Relaxed structures: Pm-3n V3Sb(100) on P63/mmc Hf(10-10)

2 cells of V3Sb(100) on 3 of Hf(10-10), with [010] along [0001]; the film is strained by +2.5% and −2.5% in the plane and +0.3% along its normal. The learned potential PET-MAD placed the film on the substrate, for up to three pairs of terminations. DFT then relaxed up to 6 Å on each side of the interface, with the rest of the substrate held and the rest of the film rigid, and the same atoms of each slab alone.

The interface (30 Hf, 10 Sb and 30 V atoms), relaxed in r2SCAN+rVV10:
70
Lattice="0 5.022 0 -9.5482 0 0 0 0 38.4" pbc="T T F"
Hf -6.383 3.772 6.999
Hf -3.2 3.772 6.999
Hf -0.017 3.772 6.999
Hf -7.972 1.257 7.89
Hf -4.789 1.257 7.89
Hf -1.607 1.257 7.89
Hf -7.966 3.771 9.669
Hf -4.784 3.771 9.669
Hf -1.601 3.771 9.669
Hf -6.374 1.257 10.614
Hf -3.191 1.257 10.614
Hf -0.008 1.257 10.614
Hf -6.365 3.767 12.44
Hf -3.183 3.767 12.44
Hf 0 3.767 12.44
Hf -7.957 1.256 13.359
Hf -4.774 1.256 13.359
Hf -1.591 1.256 13.359
Hf -7.974 3.767 15.14
Hf -4.742 3.767 15.224
Hf -1.595 3.767 15.266
Hf -6.386 1.256 16.029
Hf -9.505 1.256 16.127
Hf -3.178 1.255 16.192
Hf -6.383 3.769 17.714
Hf -0.009 3.769 17.942
Hf -3.254 3.765 18.382
Hf -4.82 1.253 18.795
Hf -1.609 1.256 18.858
Hf -7.906 1.26 18.953
V -5.84 3.764 20.16
V -1.1 3.765 20.39
V -3.618 2.597 21.279
V -3.618 4.933 21.278
Sb -6.046 1.253 21.401
V -8.474 2.562 21.502
V -8.475 4.962 21.494
Sb -1.295 1.253 21.623
V -6.108 3.764 22.569
V -1.298 3.764 22.702
V -7.261 1.258 23.883
V -4.884 1.254 23.899
Sb -8.448 3.77 23.94
Sb -3.709 3.766 23.851
V -2.521 1.255 23.973
V -0.077 1.258 23.967
V -6.057 3.764 25.16
V -1.314 3.765 25.174
Sb -6.083 1.254 26.361
Sb -1.309 1.254 26.361
V -8.471 2.528 26.36
V -3.697 2.528 26.36
V -8.471 5.002 26.361
V -3.697 5.002 26.361
V -6.079 3.766 27.552
V -1.305 3.766 27.552
Sb -8.466 3.763 28.724
Sb -3.692 3.763 28.724
V -7.282 1.253 28.872
V -4.878 1.251 28.868
V -2.508 1.253 28.872
V -0.104 1.251 28.868
V -6.078 3.766 30.132
V -1.304 3.766 30.132
V -8.466 2.542 31.042
V -3.692 2.542 31.042
V -8.468 4.985 31.043
V -3.694 4.985 31.043
Sb -6.079 1.254 31.459
Sb -1.304 1.254 31.459

The strained slab of Pm-3n V3Sb(100) alone (10 Sb and 30 V atoms), relaxed in r2SCAN+rVV10:
40
Lattice="0 5.022 0 -9.5482 0 0 0 0 25.6" pbc="T T F"
V -6.663 3.737 7.249
V -1.005 3.737 7.249
Sb -6.182 1.226 8.152
Sb -1.486 1.226 8.152
V -8.608 2.521 8.416
V -3.834 2.575 8.426
V -3.834 4.899 8.425
V -8.608 4.953 8.416
V -6.198 3.737 9.426
V -1.469 3.737 9.427
V -7.412 1.226 10.732
V -5.034 1.226 10.724
V -2.634 1.226 10.724
V -0.256 1.226 10.732
Sb -8.607 3.737 10.813
Sb -3.833 3.737 10.833
V -6.232 3.736 12.049
V -1.434 3.736 12.049
Sb -6.221 1.225 13.218
Sb -1.447 1.225 13.218
V -8.609 2.499 13.217
V -3.835 2.499 13.217
V -8.609 4.973 13.218
V -3.835 4.973 13.218
V -6.217 3.737 14.409
V -1.443 3.737 14.409
Sb -8.604 3.734 15.581
Sb -3.83 3.734 15.581
V -7.42 1.224 15.729
V -5.016 1.222 15.725
V -2.646 1.224 15.729
V -0.242 1.222 15.725
V -6.216 3.737 16.989
V -1.442 3.737 16.989
V -8.604 2.513 17.899
V -3.83 2.513 17.899
V -8.606 4.956 17.9
V -3.832 4.956 17.9
Sb -6.217 1.225 18.316
Sb -1.442 1.225 18.316

The interface (30 Hf, 10 Sb and 30 V atoms), relaxed in r2SCAN+rVV10:
70
Lattice="0 5.022 0 -9.5482 0 0 0 0 38.4" pbc="T T F"
Hf -6.383 3.772 6.903
Hf -3.2 3.772 6.903
Hf -0.017 3.772 6.903
Hf -7.972 1.257 7.794
Hf -4.789 1.257 7.794
Hf -1.607 1.257 7.794
Hf -7.966 3.771 9.573
Hf -4.784 3.771 9.573
Hf -1.601 3.771 9.573
Hf -6.374 1.257 10.518
Hf -3.191 1.257 10.518
Hf -0.008 1.257 10.518
Hf -6.365 3.767 12.345
Hf -3.183 3.767 12.345
Hf 0 3.767 12.345
Hf -7.957 1.256 13.263
Hf -4.774 1.256 13.263
Hf -1.591 1.256 13.263
Hf -7.932 3.739 15.135
Hf -1.621 3.741 15.134
Hf -4.776 3.756 15.125
Hf -0.004 1.266 15.878
Hf -6.32 1.241 16.049
Hf -3.233 1.241 16.053
Hf -0.005 3.858 17.798
Hf -6.349 3.719 17.967
Hf -3.205 3.719 17.973
Hf -8.093 1.405 18.467
Hf -1.456 1.401 18.476
Hf -4.785 1.111 18.954
V -8.368 3.092 20.675
V -1.21 3.105 20.673
Sb -7.075 0.454 20.82
Sb -2.504 0.461 20.821
V -5.958 2.979 20.794
V -3.62 2.981 20.795
V -0.015 0.574 21.823
V -4.79 0.613 22.058
V -7.176 1.809 23.192
V -2.402 1.81 23.194
Sb -4.789 3.108 23.231
Sb -0.015 3.066 23.15
V -7.182 4.346 23.22
V -2.397 4.346 23.219
V -0.015 0.554 24.309
V -4.789 0.586 24.378
Sb -7.176 0.582 25.635
Sb -2.402 0.582 25.635
V -8.359 3.091 25.634
V -5.993 3.094 25.636
V -3.584 3.091 25.634
V -1.219 3.094 25.636
V -4.789 0.583 26.872
V -0.015 0.583 26.872
Sb -4.792 3.094 28.037
Sb -0.018 3.094 28.037
V -7.18 1.812 28.086
V -2.406 1.812 28.086
V -7.179 4.377 28.086
V -2.405 4.377 28.086
V -4.79 0.584 29.351
V -0.016 0.584 29.351
V -8.52 3.094 30.514
V -5.835 3.094 30.517
V -3.746 3.094 30.514
V -1.061 3.094 30.517
Sb -7.177 0.582 30.621
Sb -2.403 0.582 30.621
V -4.792 0.589 31.588
V -0.018 0.589 31.588

The strained slab of Pm-3n V3Sb(100) alone (10 Sb and 30 V atoms), relaxed in r2SCAN+rVV10:
40
Lattice="0 5.022 0 -9.5482 0 0 0 0 25.6" pbc="T T F"
Sb -7.183 0.554 7.21
Sb -2.409 0.554 7.21
V -8.207 3.062 7.706
V -6.165 3.067 7.708
V -3.427 3.063 7.708
V -1.385 3.067 7.705
V -4.796 0.554 8.695
V -0.022 0.553 8.693
V -7.183 1.758 9.867
V -2.408 1.758 9.867
V -7.184 4.372 9.867
V -2.409 4.371 9.867
Sb -4.796 3.065 9.986
Sb -0.022 3.064 9.986
V -4.796 0.554 11.084
V -0.022 0.554 11.082
Sb -7.183 0.553 12.371
Sb -2.409 0.553 12.371
V -8.365 3.063 12.371
V -6 3.065 12.372
V -3.591 3.063 12.371
V -1.226 3.065 12.372
V -4.795 0.555 13.609
V -0.021 0.555 13.609
V -7.186 1.783 14.822
V -2.412 1.783 14.822
Sb -4.798 3.066 14.774
Sb -0.024 3.066 14.774
V -7.185 4.348 14.822
V -2.411 4.348 14.822
V -4.796 0.556 16.087
V -0.022 0.556 16.087
V -8.526 3.066 17.251
V -5.842 3.066 17.253
V -3.752 3.066 17.251
V -1.068 3.066 17.253
Sb -7.183 0.554 17.358
Sb -2.409 0.554 17.358
V -4.799 0.561 18.325
V -0.025 0.561 18.325
